Relaxed structures: R-3m HgIn(11-20) on F-43m AlSb(111)B

5 cells of HgIn(11-20) on 8 of AlSb(111)B, with [1-102] along [10-1]; the film is strained by +0.0% and −4.2% in the plane and +4.2% along its normal. The learned potential PET-MAD placed the film on the substrate, for up to three pairs of terminations. DFT then relaxed up to 6 Å on each side of the interface, with the rest of the substrate held and the rest of the film rigid, and the same atoms of each slab alone.

The interface (56 Al, 35 Hg, 35 In and 56 Sb atoms), relaxed in r2SCAN+rVV10:
182
Lattice="8.7189 0 0 0 15.1016 0 0 0 50.4" pbc="T T F"
Sb 4.366 0.295 7.254
Al 0.006 2.696 7.296
Sb 2.45 3.615 7.252
Sb 6.287 3.62 7.254
Al 2.02 6.187 7.3
Al 6.704 6.192 7.293
Sb 0.006 7.846 7.254
Al 4.365 10.246 7.296
Sb 1.928 11.171 7.254
Sb 6.809 11.166 7.252
Al 2.344 13.743 7.293
Al 6.379 13.738 7.3
Sb 4.363 7.543 7.387
Sb 0.004 15.094 7.387
Al 4.37 0.004 9.94
Al 2.187 3.78 9.938
Al 6.548 3.781 9.939
Al 0.01 7.555 9.94
Al 2.188 11.332 9.939
Al 6.546 11.33 9.938
Al 0.009 0.005 10.095
Al 4.369 7.556 10.095
Sb 2.207 1.273 10.903
Sb 6.532 1.274 10.903
Sb 0.009 5.04 10.88
Sb 4.367 5.019 10.902
Sb 2.173 8.825 10.903
Sb 6.566 8.823 10.903
Sb 0.007 12.57 10.902
Sb 4.368 12.591 10.88
Al 2.18 1.258 13.557
Al 6.539 1.258 13.557
Al 0 5.034 13.557
Al 4.359 5.034 13.557
Al 2.18 8.809 13.557
Al 6.539 8.809 13.557
Al 0 12.585 13.557
Al 4.359 12.585 13.557
Sb 0 2.517 14.447
Sb 4.359 2.517 14.447
Sb 2.18 6.292 14.447
Sb 6.539 6.292 14.447
Sb 0 10.068 14.447
Sb 4.359 10.068 14.447
Sb 2.18 13.843 14.447
Sb 6.539 13.843 14.447
Al 0 2.517 17.117
Al 4.359 2.517 17.117
Al 2.18 6.292 17.117
Al 6.539 6.292 17.117
Al 0 10.068 17.117
Al 4.359 10.068 17.117
Al 2.18 13.843 17.117
Al 6.539 13.843 17.117
Sb 0 0 18.007
Sb 4.359 0 18.007
Sb 2.18 3.775 18.007
Sb 6.539 3.775 18.007
Sb 0 7.551 18.007
Sb 4.359 7.551 18.007
Sb 2.18 11.326 18.007
Sb 6.539 11.326 18.007
Al 0 0 20.676
Al 4.359 0 20.676
Al 2.18 3.775 20.676
Al 6.539 3.775 20.676
Al 0 7.551 20.676
Al 4.359 7.551 20.676
Al 2.18 11.326 20.676
Al 6.539 11.326 20.676
Sb 2.18 1.258 21.566
Sb 6.539 1.258 21.566
Sb 0 5.034 21.566
Sb 4.359 5.034 21.566
Sb 2.18 8.809 21.566
Sb 6.539 8.809 21.566
Sb 0 12.585 21.566
Sb 4.359 12.585 21.566
Al 2.18 1.258 24.236
Al 6.539 1.258 24.236
Al 0 5.034 24.236
Al 4.359 5.034 24.236
Al 2.18 8.809 24.236
Al 6.539 8.809 24.236
Al 0 12.585 24.236
Al 4.359 12.585 24.236
Sb 0.005 2.517 25.079
Sb 4.351 2.514 25.15
Sb 6.544 6.292 25.119
Sb 4.36 10.059 25.11
Sb 8.717 10.077 25.125
Sb 2.174 13.843 25.113
Sb 6.539 13.842 25.117
Sb 2.183 6.297 25.166
Al 0.009 2.483 27.728
Al 4.331 2.509 27.839
Al 6.569 6.319 27.786
Al 4.396 10.041 27.774
Al 0.002 10.073 27.797
Al 2.171 13.831 27.779
Al 6.531 13.84 27.787
Al 2.221 6.281 27.865
Sb 6.553 3.764 28.609
Sb 2.141 3.758 28.737
Sb 0.03 7.576 28.704
Sb 2.217 11.305 28.655
Sb 6.529 11.335 28.71
Sb 4.344 15.075 28.682
Sb 8.708 15.095 28.692
Sb 4.412 7.54 28.766
Al 6.922 3.222 31.201
Al 2.619 11.534 31.32
In 8.303 8.453 31.441
In 4.135 14.238 31.437
In 8.195 0.839 31.474
In 5.351 7.186 31.517
In 5.491 11.477 31.456
In 1.527 3.857 31.578
Hg 8.501 11.274 31.68
Hg 7.903 5.584 31.79
Hg 1.285 13.808 31.884
Hg 4.657 2.078 31.967
Hg 2.807 8.949 32.086
Hg 6.703 13.808 32.778
Hg 3.425 5.632 32.977
In 2.137 1.345 33.155
Hg 5.798 9.395 33.411
In 1.031 7.021 33.63
In 5.852 4.34 33.732
Hg 2.718 11.516 34.227
Hg 8.41 2.752 34.286
In 8.527 12.352 34.597
In 3.796 14.267 34.669
In 6.6 0.668 35
In 8.333 9.411 34.98
In 1.881 4.421 35.306
Hg 5.648 11.804 35.276
Hg 4.22 2.605 35.414
Hg 7.778 5.758 35.435
In 5.143 7.22 35.376
Hg 0.863 14.914 35.444
Hg 2.621 8.761 35.484
In 2.367 1.361 37.386
Hg 8.47 2.871 37.386
In 5.854 4.381 37.386
Hg 3.239 5.891 37.386
In 0.623 7.402 37.386
Hg 6.726 8.912 37.386
In 4.11 10.422 37.386
Hg 1.495 11.932 37.386
In 7.598 13.442 37.386
Hg 4.982 14.952 37.386
In 6.725 1.363 39.235
Hg 4.11 2.874 39.237
In 1.493 4.383 39.235
Hg 7.597 5.894 39.237
In 4.981 7.403 39.235
Hg 2.366 8.915 39.237
In 8.469 10.424 39.235
Hg 5.854 11.935 39.237
In 3.237 13.444 39.235
Hg 0.622 14.955 39.237
In 2.374 1.352 41.097
Hg 8.48 2.865 41.131
In 5.862 4.372 41.097
Hg 3.248 5.885 41.131
In 0.63 7.392 41.097
Hg 6.736 8.906 41.131
In 4.118 10.413 41.097
Hg 1.504 11.926 41.131
In 7.606 13.433 41.097
Hg 4.992 14.946 41.131
In 6.737 1.353 42.98
In 1.506 4.373 42.98
In 4.993 7.394 42.98
In 8.481 10.414 42.98
In 3.249 13.434 42.98
Hg 4.122 2.865 43.11
Hg 7.609 5.886 43.11
Hg 2.378 8.906 43.11
Hg 5.865 11.926 43.11
Hg 0.634 14.947 43.11

The strained slab of R-3m HgIn(11-20) alone (35 Hg and 35 In atoms), relaxed in r2SCAN+rVV10:
70
Lattice="8.7189 0 0 0 15.1016 0 0 0 25.6" pbc="T T F"
Hg 3.006 8.425 6.968
In 8.235 1.199 7.169
In 5.839 7.429 7.213
Hg 8.175 10.943 7.245
Hg 3.763 5.295 7.33
Hg 5.251 0.754 7.434
In 0.196 8.21 7.441
Hg 8.02 5.364 7.548
Hg 0.884 13.678 7.572
In 1.548 3.456 7.707
In 5.143 10.514 7.745
In 3.712 13.258 7.954
In 5.936 3.485 8.199
Hg 6.687 13.28 8.207
In 2.791 1.016 9.041
Hg 2.579 10.653 9.226
In 1.646 6.302 9.401
Hg 8.236 2.572 9.95
Hg 5.968 8.472 9.968
In 4.864 5.662 10.244
In 0.164 12.016 10.26
In 6.67 0.087 10.431
In 0.108 8.985 10.432
Hg 6.002 11.505 10.816
Hg 0.863 14.883 10.824
Hg 4.802 2.344 10.879
Hg 7.809 5.615 10.889
In 2.124 3.749 11.018
Hg 3.166 8.301 10.985
In 3.493 13.232 11.025
In 2.557 1.153 12.898
Hg 8.66 2.663 12.898
In 6.044 4.173 12.898
Hg 3.429 5.683 12.898
In 0.813 7.193 12.898
Hg 6.916 8.704 12.898
In 4.301 10.214 12.898
Hg 1.685 11.724 12.898
In 7.788 13.234 12.898
Hg 5.172 14.744 12.898
In 6.915 1.154 14.747
Hg 4.3 2.666 14.749
In 1.684 4.175 14.747
Hg 7.788 5.686 14.749
In 5.171 7.195 14.747
Hg 2.556 8.707 14.749
In 8.659 10.215 14.747
Hg 6.044 11.727 14.749
In 3.427 13.236 14.747
Hg 0.812 14.747 14.749
In 2.564 1.143 16.609
Hg 8.67 2.657 16.643
In 6.052 4.164 16.609
Hg 3.438 5.677 16.643
In 0.821 7.184 16.609
Hg 6.926 8.697 16.643
In 4.308 10.204 16.609
Hg 1.695 11.718 16.643
In 7.796 13.225 16.609
Hg 5.182 14.738 16.643
In 6.927 1.145 18.492
In 1.696 4.165 18.492
In 5.184 7.186 18.492
In 8.671 10.206 18.492
In 3.44 13.226 18.492
Hg 4.312 2.657 18.622
Hg 7.799 5.677 18.622
Hg 2.568 8.698 18.622
Hg 6.056 11.718 18.622
Hg 0.824 14.738 18.622

The interface (56 Al, 35 Hg, 35 In and 56 Sb atoms), relaxed in r2SCAN+rVV10:
182
Lattice="8.7189 0 0 0 15.1016 0 0 0 51.2" pbc="T T F"
Sb 2.174 6.286 6.842
Sb 6.533 13.837 6.842
Al 2.187 4.044 8.537
Al 0.24 7.416 8.537
Al 4.117 7.406 8.527
Al 6.546 11.595 8.537
Al 4.6 14.966 8.537
Al 8.476 14.956 8.527
Sb 2.177 1.254 9.062
Sb 6.536 8.804 9.062
Al 6.551 3.777 9.468
Al 2.192 11.328 9.468
Sb 6.549 1.226 9.758
Sb 4.338 5.048 9.76
Sb 0.04 5.053 9.762
Sb 2.189 8.776 9.758
Sb 4.399 12.604 9.762
Sb 8.698 12.599 9.76
Al 2.179 1.258 12.026
Al 6.538 8.809 12.026
Al 6.539 1.267 12.395
Al 4.367 5.029 12.396
Al 8.71 5.029 12.398
Al 2.179 8.818 12.395
Al 0.008 12.58 12.396
Al 4.351 12.579 12.398
Sb 0 2.517 13.177
Sb 4.359 2.517 13.177
Sb 2.18 6.292 13.177
Sb 6.539 6.292 13.177
Sb 0 10.068 13.177
Sb 4.359 10.068 13.177
Sb 2.18 13.843 13.177
Sb 6.539 13.843 13.177
Al 0 2.517 15.846
Al 4.359 2.517 15.846
Al 2.18 6.292 15.846
Al 6.539 6.292 15.846
Al 0 10.068 15.846
Al 4.359 10.068 15.846
Al 2.18 13.843 15.846
Al 6.539 13.843 15.846
Sb 0 0 16.736
Sb 4.359 0 16.736
Sb 2.18 3.775 16.736
Sb 6.539 3.775 16.736
Sb 0 7.551 16.736
Sb 4.359 7.551 16.736
Sb 2.18 11.326 16.736
Sb 6.539 11.326 16.736
Al 0 0 19.406
Al 4.359 0 19.406
Al 2.18 3.775 19.406
Al 6.539 3.775 19.406
Al 0 7.551 19.406
Al 4.359 7.551 19.406
Al 2.18 11.326 19.406
Al 6.539 11.326 19.406
Sb 2.18 1.258 20.296
Sb 6.539 1.258 20.296
Sb 0 5.034 20.296
Sb 4.359 5.034 20.296
Sb 2.18 8.809 20.296
Sb 6.539 8.809 20.296
Sb 0 12.585 20.296
Sb 4.359 12.585 20.296
Al 2.18 1.258 22.965
Al 6.539 1.258 22.965
Al 0 5.034 22.965
Al 4.359 5.034 22.965
Al 2.18 8.809 22.965
Al 6.539 8.809 22.965
Al 0 12.585 22.965
Al 4.359 12.585 22.965
Sb 0 2.517 23.855
Sb 4.359 2.517 23.855
Sb 2.18 6.292 23.855
Sb 6.539 6.292 23.855
Sb 0 10.068 23.855
Sb 4.359 10.068 23.855
Sb 2.18 13.843 23.855
Sb 6.539 13.843 23.855
Al 4.352 2.531 26.506
Al 8.702 2.512 26.506
Al 2.175 6.307 26.541
Al 6.525 6.322 26.53
Al 0.007 10.079 26.525
Al 4.362 10.059 26.525
Al 6.53 13.85 26.543
Al 2.177 13.866 26.518
Sb 0.002 0.014 27.432
Sb 4.346 0.035 27.407
Sb 2.16 3.76 27.379
Sb 6.535 3.791 27.376
Sb 8.71 7.57 27.433
Sb 6.54 11.322 27.413
Sb 2.195 11.351 27.395
Sb 4.351 7.559 27.471
Al 2.072 3.64 30.035
Al 6.508 3.76 30.036
Al 0.033 0.059 30.112
Al 4.237 0.136 30.073
Al 8.708 7.662 30.114
Al 6.49 11.315 30.089
Al 2.225 11.372 30.063
Al 4.355 7.546 30.173
Sb 4.25 4.943 30.834
Sb 8.699 5.077 30.93
Sb 0.001 12.586 30.892
Sb 6.522 1.249 31.006
Sb 2.193 8.877 30.99
Sb 4.381 12.707 30.959
Hg 2.167 1.262 31.198
In 6.523 8.8 31.154
In 0.279 2.656 32.807
Hg 1.584 6.336 33.212
Hg 5.004 10.117 33.227
In 1.303 14.345 33.154
Hg 6.213 6.854 33.429
In 5.504 14.078 33.387
Hg 7.882 12.027 33.641
In 4.386 4.602 33.671
In 3.613 1.392 33.786
Hg 8.056 9.087 33.841
In 2.127 9.595 33.843
Hg 6.319 2.417 33.895
Hg 3.002 12.508 34.473
In 8.041 5.067 34.893
Hg 7.899 0.034 34.967
Hg 1.999 3.57 35.031
In 3.649 7.332 35.085
In 5.737 11.745 35.647
Hg 2.793 0.413 36.475
In 7.661 8.016 36.611
Hg 8.621 12.459 36.593
In 5.461 14.525 36.722
In 0.377 1.98 36.816
Hg 6.542 3.393 36.774
Hg 1.392 6.377 36.772
Hg 5.03 9.184 36.792
In 2.364 10.763 36.805
In 4.06 4.823 36.856
Hg 7.273 0.594 38.629
In 4.658 2.104 38.629
Hg 2.042 3.615 38.629
In 8.145 5.125 38.629
Hg 5.53 6.635 38.629
In 2.914 8.145 38.629
Hg 0.298 9.655 38.629
In 6.402 11.165 38.629
Hg 3.786 12.676 38.629
In 1.17 14.186 38.629
Hg 2.913 0.597 40.479
In 0.297 2.106 40.477
Hg 6.401 3.618 40.479
In 3.784 5.126 40.477
Hg 1.17 6.638 40.479
In 7.272 8.147 40.477
Hg 4.657 9.658 40.479
In 2.041 11.167 40.477
Hg 8.145 12.679 40.479
In 5.528 14.187 40.477
In 4.665 2.095 42.339
In 8.153 5.116 42.339
In 2.922 8.136 42.339
In 6.409 11.156 42.339
In 1.178 14.176 42.339
Hg 7.283 0.588 42.373
Hg 2.052 3.609 42.373
Hg 5.539 6.629 42.373
Hg 0.308 9.649 42.373
Hg 3.796 12.669 42.373
In 0.309 2.097 44.222
In 3.797 5.117 44.222
In 7.284 8.137 44.222
In 2.053 11.158 44.222
In 5.541 14.178 44.222
Hg 2.925 0.589 44.352
Hg 6.413 3.609 44.352
Hg 1.181 6.629 44.352
Hg 4.669 9.649 44.352
Hg 8.156 12.67 44.352
